Relaxed structures: P-4m2 InGaP2(112) [zincblende (110)] on Pnma PbBr2(100)

3 cells of InGaP2(112) on 3 of PbBr2(100), with [20-1] along [001]; the film is strained by +2.6% and −2.4% in the plane and −0.2% along its normal. The learned potential PET-MAD placed the film on the substrate, for up to three pairs of terminations. DFT then relaxed up to 6 Å on each side of the interface, with the rest of the substrate held and the rest of the film rigid, and the same atoms of each slab alone.

The interface (60 Br, 33 Ga, 33 In, 66 P and 30 Pb atoms), relaxed in r2SCAN+rVV10:
222
Lattice="0 9.5743 0 -14.1952 0 0 0 0 56" pbc="T T F"
Br -10.618 6.446 6.821
Br -5.886 6.446 6.821
Br -1.154 6.446 6.821
Br -13.001 9.353 7.734
Br -8.27 9.353 7.734
Br -3.538 9.353 7.734
Pb -12.945 6.343 8.589
Pb -8.214 6.343 8.589
Pb -3.482 6.343 8.589
Pb -10.649 1.094 9.155
Pb -5.918 1.094 9.155
Pb -1.186 1.094 9.155
Br -10.644 4.074 9.549
Br -5.912 4.074 9.549
Br -1.181 4.074 9.549
Br -10.651 8.073 10.663
Br -5.919 8.073 10.663
Br -1.187 8.073 10.663
Br -13.01 1.616 11.117
Br -8.279 1.616 11.117
Br -3.547 1.616 11.117
Br -13.012 5.545 12.001
Br -8.28 5.545 12.001
Br -3.548 5.545 12.001
Pb -13.012 8.703 12.743
Pb -8.28 8.703 12.743
Pb -3.549 8.703 12.743
Pb -10.646 3.916 12.998
Pb -5.915 3.916 12.998
Pb -1.183 3.916 12.998
Br -10.646 0.75 13.734
Br -5.915 0.75 13.734
Br -1.183 0.75 13.734
Br -10.646 6.341 14.731
Br -5.915 6.341 14.731
Br -1.183 6.341 14.731
Br -13.012 3.233 15.016
Br -8.28 3.233 15.016
Br -3.549 3.233 15.016
Br -13.012 8.825 16.013
Br -8.28 8.825 16.013
Br -3.549 8.825 16.013
Pb -13.012 5.658 16.748
Pb -8.28 5.658 16.748
Pb -3.549 5.658 16.748
Pb -10.646 0.871 17.004
Pb -5.915 0.871 17.004
Pb -1.183 0.871 17.004
Br -10.646 4.037 17.739
Br -5.915 4.037 17.739
Br -1.183 4.037 17.739
Br -10.646 8.021 18.736
Br -5.915 8.021 18.736
Br -1.183 8.021 18.736
Br -13.012 1.554 19.021
Br -8.28 1.554 19.021
Br -3.549 1.554 19.021
Br -13.012 5.537 20.018
Br -8.28 5.537 20.018
Br -3.549 5.537 20.018
Pb -13.012 8.703 20.754
Pb -8.28 8.703 20.754
Pb -3.549 8.703 20.754
Pb -10.646 3.916 21.009
Pb -5.915 3.916 21.009
Pb -1.183 3.916 21.009
Br -1.254 0.719 21.686
Br -10.59 0.802 21.738
Br -5.846 0.626 21.927
Br -10.419 6.639 22.466
Br -1.287 6.504 22.605
Br -5.951 6.278 22.75
Br -13.162 3.283 23.037
Br -8.321 3.271 23.005
Br -3.213 3.272 23.318
Br -13.011 9.152 24.002
Pb -12.927 6.124 24.202
Pb -1.347 1.38 24.636
Pb -8.331 5.815 24.61
Br -8.309 8.955 24.625
Pb -10.434 1.333 24.95
Br -3.14 8.856 25.457
Br -10.872 4.552 25.571
Pb -2.671 5.854 26.126
Pb -6.107 0.657 26.732
Br -8.221 2.702 26.738
Br -6.068 6.328 26.677
Br -14.094 6.054 26.821
Br -11.469 9.184 27.025
Br -2.232 2.911 27.059
P -12.422 2.958 28.561
P -9.959 5.822 28.774
P -3.095 6.252 28.82
P -0.544 9.095 28.751
P -7.73 9.415 28.826
P -5.408 2.646 28.874
In -5.383 5.17 29.016
In -10.015 8.291 29.042
In -0.49 2.012 29.092
Ga -12.159 5.143 29.234
Ga -7.635 2.104 29.356
Ga -2.656 8.47 29.371
In -11.422 2.133 30.742
In -1.799 5.297 30.819
P -13.614 6.17 30.782
Ga -13.668 8.534 30.811
Ga -4.22 2.141 30.883
P -9.036 3.02 30.921
Ga -9.02 5.372 30.88
In -6.569 8.474 30.861
P -4.191 9.368 30.854
P -1.933 2.809 30.993
P -6.696 5.975 30.994
P -11.367 9.204 30.971
P -5.389 2.943 32.801
P -10.132 6.155 32.829
P -0.621 9.321 32.784
In -7.791 2.105 32.924
Ga -0.678 2.106 32.91
P -12.577 2.79 32.943
In -12.524 5.301 32.908
Ga -5.407 5.298 32.898
P -3.095 5.983 32.931
Ga -10.16 8.504 32.9
In -3.012 8.491 32.943
P -7.841 9.171 32.957
P -1.845 2.925 34.808
P -6.577 6.117 34.808
P -11.309 9.308 34.808
Ga -11.357 2.09 34.886
In -4.248 2.112 34.903
In -8.98 5.304 34.903
Ga -1.893 5.281 34.886
In -13.712 8.495 34.903
Ga -6.625 8.473 34.886
P -9.057 2.8 34.979
P -13.789 5.991 34.979
P -4.326 9.183 34.979
P -12.507 2.904 36.809
P -3.044 6.096 36.809
P -7.775 9.287 36.809
Ga -7.823 2.069 36.888
In -0.715 2.091 36.904
Ga -12.555 5.26 36.888
In -5.447 5.283 36.904
In -10.179 8.474 36.904
Ga -3.091 8.452 36.888
P -5.524 2.779 36.98
P -10.256 5.971 36.98
P -0.792 9.162 36.98
P -8.974 2.884 38.81
P -13.705 6.075 38.81
P -4.242 9.267 38.81
Ga -4.29 2.048 38.889
In -11.377 2.071 38.906
Ga -9.022 5.239 38.889
In -1.913 5.262 38.906
Ga -13.753 8.431 38.889
In -6.645 8.454 38.906
P -1.991 2.758 38.981
P -6.722 5.95 38.981
P -11.454 9.141 38.981
P -5.44 2.863 40.812
P -10.172 6.054 40.812
P -0.709 9.246 40.812
In -7.844 2.05 40.907
Ga -0.757 2.027 40.89
In -12.575 5.241 40.907
Ga -5.488 5.219 40.89
Ga -10.22 8.41 40.89
In -3.112 8.433 40.907
P -12.652 2.737 40.983
P -3.189 5.929 40.983
P -7.921 9.12 40.983
P -1.907 2.842 42.813
P -6.639 6.033 42.813
P -11.371 9.225 42.813
Ga -11.418 2.006 42.892
In -4.31 2.029 42.908
In -9.042 5.22 42.908
Ga -1.955 5.198 42.892
In -13.774 8.412 42.908
Ga -6.687 8.389 42.892
P -9.119 2.717 42.984
P -13.851 5.908 42.984
P -4.387 9.1 42.984
P -12.525 2.806 44.842
P -3.062 5.997 44.842
P -7.793 9.189 44.842
Ga -7.87 1.975 44.865
In -0.745 2.024 44.879
Ga -12.602 5.166 44.865
In -5.477 5.215 44.879
In -10.208 8.407 44.879
Ga -3.138 8.358 44.865
P -5.571 2.705 44.993
P -10.303 5.896 44.993
P -0.839 9.088 44.993
P -9.038 2.814 46.784
P -13.77 6.006 46.784
P -4.306 9.197 46.784
Ga -4.34 1.967 46.929
Ga -9.072 5.159 46.929
Ga -13.804 8.35 46.929
In -11.436 1.985 47.02
P -2.04 2.671 46.974
In -1.972 5.176 47.02
P -6.772 5.862 46.974
In -6.704 8.368 47.02
P -11.504 9.054 46.974
Ga -0.485 1.717 48.439
Ga -5.217 4.908 48.439
Ga -9.948 8.1 48.439
In -7.546 1.805 48.502
In -12.278 4.997 48.502
In -2.815 8.188 48.502
P -5.257 2.67 49.02
P -9.988 5.861 49.02
P -0.525 9.053 49.02
P -12.679 2.632 49.178
P -3.215 5.823 49.178
P -7.947 9.015 49.178

The strained slab of P-4m2 InGaP2(112) [zincblende (110)] alone (33 Ga, 33 In and 66 P atoms), relaxed in r2SCAN+rVV10:
132
Lattice="0 9.5743 0 -14.1952 0 0 0 0 33.6" pbc="T T F"
P -12.425 2.966 6.504
P -2.961 6.159 6.504
P -7.693 9.35 6.504
P -5.283 2.647 6.681
P -10.014 5.838 6.681
P -0.551 9.03 6.68
In -0.385 1.891 7.182
In -5.117 5.083 7.182
In -9.848 8.274 7.182
Ga -7.419 1.932 7.269
Ga -12.15 5.123 7.27
Ga -2.687 8.316 7.27
In -11.341 2.137 8.672
P -8.929 2.959 8.729
In -1.877 5.328 8.672
P -13.661 6.15 8.729
In -6.609 8.52 8.672
P -4.198 9.342 8.729
Ga -4.236 2.121 8.754
Ga -8.968 5.313 8.754
Ga -13.7 8.504 8.754
P -1.948 2.824 8.899
P -6.68 6.015 8.899
P -11.412 9.206 8.899
P -5.384 2.934 10.704
P -10.116 6.126 10.704
P -0.652 9.318 10.704
In -7.785 2.099 10.831
Ga -0.682 2.105 10.814
P -12.565 2.78 10.846
In -12.517 5.29 10.831
Ga -5.414 5.296 10.815
P -3.102 5.972 10.846
Ga -10.145 8.488 10.814
In -3.053 8.482 10.831
P -7.834 9.163 10.846
P -1.854 2.918 12.712
P -6.586 6.109 12.712
P -11.317 9.301 12.712
Ga -11.365 2.082 12.791
In -4.257 2.105 12.808
In -8.989 5.296 12.808
Ga -1.902 5.274 12.791
In -13.721 8.488 12.808
Ga -6.634 8.465 12.791
P -9.066 2.793 12.884
P -13.798 5.984 12.884
P -4.334 9.175 12.884
P -12.516 2.897 14.714
P -3.052 6.089 14.714
P -7.784 9.28 14.714
Ga -7.832 2.062 14.792
In -0.724 2.084 14.809
Ga -12.564 5.253 14.792
In -5.456 5.276 14.809
Ga -3.1 8.444 14.792
In -10.187 8.467 14.809
P -5.533 2.772 14.885
P -10.264 5.963 14.885
P -0.801 9.155 14.885
P -8.982 2.876 16.715
P -13.714 6.068 16.715
P -4.251 9.259 16.715
Ga -4.299 2.041 16.794
In -11.386 2.063 16.81
Ga -9.03 5.232 16.794
In -1.922 5.255 16.81
Ga -13.762 8.424 16.794
In -6.654 8.446 16.81
P -1.999 2.751 16.886
P -6.731 5.942 16.886
P -11.463 9.134 16.886
P -5.449 2.856 18.716
P -10.181 6.047 18.716
P -0.717 9.238 18.716
In -7.852 2.043 18.812
Ga -0.765 2.02 18.795
In -12.584 5.234 18.812
Ga -5.497 5.211 18.795
Ga -10.229 8.403 18.795
In -3.121 8.425 18.812
P -12.661 2.73 18.887
P -3.198 5.922 18.887
P -7.929 9.113 18.887
P -1.916 2.835 20.718
P -6.647 6.026 20.718
P -11.379 9.218 20.718
Ga -11.427 1.999 20.796
In -4.319 2.022 20.813
In -9.051 5.213 20.813
Ga -1.964 5.19 20.796
In -13.783 8.405 20.813
Ga -6.695 8.382 20.796
P -9.128 2.709 20.889
P -13.86 5.901 20.889
P -4.396 9.092 20.889
P -12.534 2.798 22.747
P -3.07 5.99 22.747
P -7.802 9.181 22.747
Ga -7.879 1.968 22.77
In -0.754 2.017 22.783
Ga -12.61 5.159 22.77
In -5.485 5.208 22.783
In -10.217 8.399 22.783
Ga -3.147 8.351 22.77
P -5.58 2.697 22.898
P -10.311 5.889 22.898
P -0.848 9.08 22.898
P -9.047 2.807 24.689
P -13.779 5.998 24.689
P -4.315 9.19 24.689
Ga -4.349 1.96 24.834
Ga -9.081 5.152 24.834
Ga -13.812 8.343 24.834
In -11.445 1.978 24.924
P -2.049 2.664 24.878
In -1.981 5.169 24.924
P -6.78 5.855 24.878
In -6.713 8.361 24.924
P -11.512 9.047 24.878
Ga -0.494 1.71 26.344
Ga -5.225 4.901 26.344
Ga -9.957 8.093 26.344
In -7.555 1.798 26.407
In -12.287 4.989 26.407
In -2.823 8.181 26.407
P -5.265 2.663 26.925
P -9.997 5.854 26.925
P -0.534 9.046 26.925
P -12.687 2.625 27.083
P -3.224 5.816 27.083
P -7.956 9.008 27.083

The interface (60 Br, 33 Ga, 33 In, 66 P and 30 Pb atoms), relaxed in r2SCAN+rVV10:
222
Lattice="0 9.5743 0 -14.1952 0 0 0 0 57.6" pbc="T T F"
Br -13.011 4.79 6.788
Br -8.279 4.79 6.788
Br -3.547 4.79 6.788
Pb -10.648 3.89 8.284
Pb -5.916 3.89 8.284
Pb -1.185 3.89 8.284
Br -10.646 6.201 9.846
Br -5.914 6.201 9.846
Br -1.183 6.201 9.846
Br -13.01 3.035 10.314
Br -8.278 3.035 10.314
Br -3.546 3.035 10.314
Br -13.013 8.888 11.06
Br -8.281 8.888 11.06
Br -3.55 8.888 11.06
Pb -13.012 5.577 11.897
Pb -8.28 5.577 11.897
Pb -3.549 5.577 11.897
Pb -10.651 0.784 12.258
Pb -5.919 0.784 12.258
Pb -1.187 0.784 12.258
Br -10.648 4.048 12.978
Br -5.916 4.048 12.978
Br -1.184 4.048 12.978
Br -10.646 8.021 13.968
Br -5.915 8.021 13.968
Br -1.183 8.021 13.968
Br -13.012 1.554 14.253
Br -8.28 1.554 14.253
Br -3.549 1.554 14.253
Br -13.012 5.537 15.25
Br -8.28 5.537 15.25
Br -3.549 5.537 15.25
Pb -13.012 8.703 15.985
Pb -8.28 8.703 15.985
Pb -3.549 8.703 15.985
Pb -10.646 3.916 16.241
Pb -5.915 3.916 16.241
Pb -1.183 3.916 16.241
Br -10.646 0.75 16.976
Br -5.915 0.75 16.976
Br -1.183 0.75 16.976
Br -10.646 6.341 17.973
Br -5.915 6.341 17.973
Br -1.183 6.341 17.973
Br -13.012 3.233 18.258
Br -8.28 3.233 18.258
Br -3.549 3.233 18.258
Br -13.012 8.825 19.255
Br -8.28 8.825 19.255
Br -3.549 8.825 19.255
Pb -13.012 5.658 19.991
Pb -8.28 5.658 19.991
Pb -3.549 5.658 19.991
Pb -10.646 0.871 20.246
Pb -5.915 0.871 20.246
Pb -1.183 0.871 20.246
Br -10.646 4.037 20.982
Br -5.915 4.037 20.982
Br -1.183 4.037 20.982
Br -10.646 8.021 21.978
Br -5.915 8.021 21.978
Br -1.183 8.021 21.978
Br -13.012 1.554 22.263
Br -8.28 1.554 22.263
Br -3.549 1.554 22.263
Br -8.375 5.544 23.211
Br -3.4 5.619 23.303
Br -13.01 5.527 23.367
Pb -3.479 8.73 23.924
Pb -8.377 8.688 23.963
Pb -12.937 8.774 23.983
Pb -10.663 4.013 24.325
Pb -5.828 4.207 24.257
Pb -1.167 3.856 24.431
Br -5.994 0.554 25.114
Br -10.629 0.64 25.22
Br -1.108 0.368 25.305
Br -3.572 2.946 25.945
Br -6.032 6.578 25.895
Br -10.604 6.378 26.104
Br -8.033 3.354 26.262
Br -13.1 3.054 26.372
Br -1.249 5.996 26.409
Pb -5.726 1.924 27.748
Pb -8.225 5.716 28.075
Pb -13.231 5.182 28.153
Br -8.341 0.278 28.473
Br -10.606 3.676 28.752
Br -4.667 4.63 28.813
P -0.511 3.744 30.231
P -5.15 0.612 30.357
P -12.16 0.903 30.363
P -9.925 6.852 30.357
P -2.597 7.367 30.406
P -7.622 4.002 30.525
In -2.78 4.877 30.634
In -7.537 1.464 30.694
Ga -0.108 1.555 30.934
Ga -9.853 4.586 30.941
Ga -4.763 7.986 30.936
In -12.048 8.059 30.87
In -4.01 1.492 32.438
In -13.593 4.597 32.41
Ga -6.377 4.618 32.442
P -6.325 6.983 32.384
In -8.753 7.788 32.409
P -1.606 0.632 32.463
Ga -11.172 1.38 32.508
Ga -1.652 7.841 32.497
P -11.22 3.717 32.585
P -4.074 3.984 32.612
P -13.57 7.105 32.616
P -8.876 0.713 32.66
P -7.537 3.819 34.407
P -2.816 7.021 34.431
P -12.295 0.574 34.453
Ga -7.579 1.46 34.53
Ga -2.866 4.66 34.539
Ga -12.296 7.797 34.543
In -5.228 7.836 34.533
P -5.267 0.775 34.565
In -0.475 1.46 34.571
P -0.572 3.967 34.587
In -9.943 4.627 34.564
P -9.985 7.133 34.572
P -8.749 0.634 36.439
P -4.017 3.825 36.439
P -13.481 7.016 36.439
In -11.152 1.447 36.534
Ga -4.065 1.469 36.518
In -6.421 4.638 36.534
Ga -13.529 4.661 36.518
In -1.689 7.83 36.534
Ga -8.797 7.852 36.518
P -1.766 0.759 36.61
P -11.229 3.95 36.61
P -6.498 7.142 36.61
P -5.216 0.654 38.44
P -0.484 3.846 38.44
P -9.947 7.037 38.44
In -7.619 1.467 38.536
Ga -0.532 1.49 38.519
Ga -9.995 4.682 38.519
In -2.887 4.659 38.536
In -12.351 7.85 38.536
Ga -5.264 7.873 38.519
P -12.428 0.78 38.612
P -7.696 3.971 38.612
P -2.964 7.163 38.612
P -1.682 0.675 40.442
P -11.146 3.867 40.442
P -6.414 7.058 40.442
Ga -11.194 1.511 40.52
In -4.086 1.488 40.537
In -13.549 4.68 40.537
Ga -6.462 4.702 40.52
In -8.817 7.871 40.537
Ga -1.73 7.894 40.52
P -8.895 0.801 40.613
P -4.163 3.992 40.613
P -13.626 7.184 40.613
P -12.344 0.696 42.443
P -7.613 3.888 42.443
P -2.881 7.079 42.443
Ga -7.66 1.532 42.522
In -0.552 1.509 42.538
In -10.016 4.7 42.538
Ga -2.929 4.723 42.522
Ga -12.392 7.915 42.522
In -5.284 7.892 42.538
P -5.361 0.821 42.614
P -0.629 4.013 42.614
P -10.093 7.204 42.614
P -8.811 0.717 44.444
P -4.079 3.908 44.444
P -13.543 7.1 44.444
In -11.214 1.53 44.539
Ga -4.127 1.553 44.523
Ga -13.591 4.744 44.523
In -6.482 4.721 44.539
Ga -8.859 7.936 44.523
In -1.751 7.913 44.539
P -1.828 0.842 44.615
P -11.291 4.034 44.615
P -6.559 7.225 44.615
P -5.234 0.753 46.474
In -7.649 1.535 46.51
Ga -0.579 1.584 46.497
P -0.502 3.945 46.474
In -2.917 4.726 46.51
Ga -10.042 4.775 46.497
P -9.965 7.136 46.474
In -12.38 7.918 46.51
Ga -5.31 7.967 46.497
P -12.475 0.854 46.624
P -7.743 4.046 46.624
P -3.011 7.237 46.624
P -1.747 0.745 48.416
P -11.21 3.936 48.416
P -6.479 7.128 48.416
P -8.944 0.888 48.605
Ga -11.244 1.592 48.561
P -4.212 4.079 48.605
Ga -6.512 4.783 48.561
P -13.676 7.271 48.605
Ga -1.781 7.974 48.561
In -4.145 1.574 48.651
In -13.608 4.765 48.651
In -8.876 7.957 48.651
Ga -7.389 1.842 50.071
In -0.255 1.754 50.134
In -9.719 4.945 50.134
Ga -2.657 5.033 50.071
In -4.987 8.137 50.134
Ga -12.12 8.225 50.071
P -12.16 0.889 50.651
P -7.429 4.08 50.651
P -2.697 7.272 50.651
P -5.387 0.927 50.809
P -0.656 4.119 50.809
P -10.119 7.31 50.809
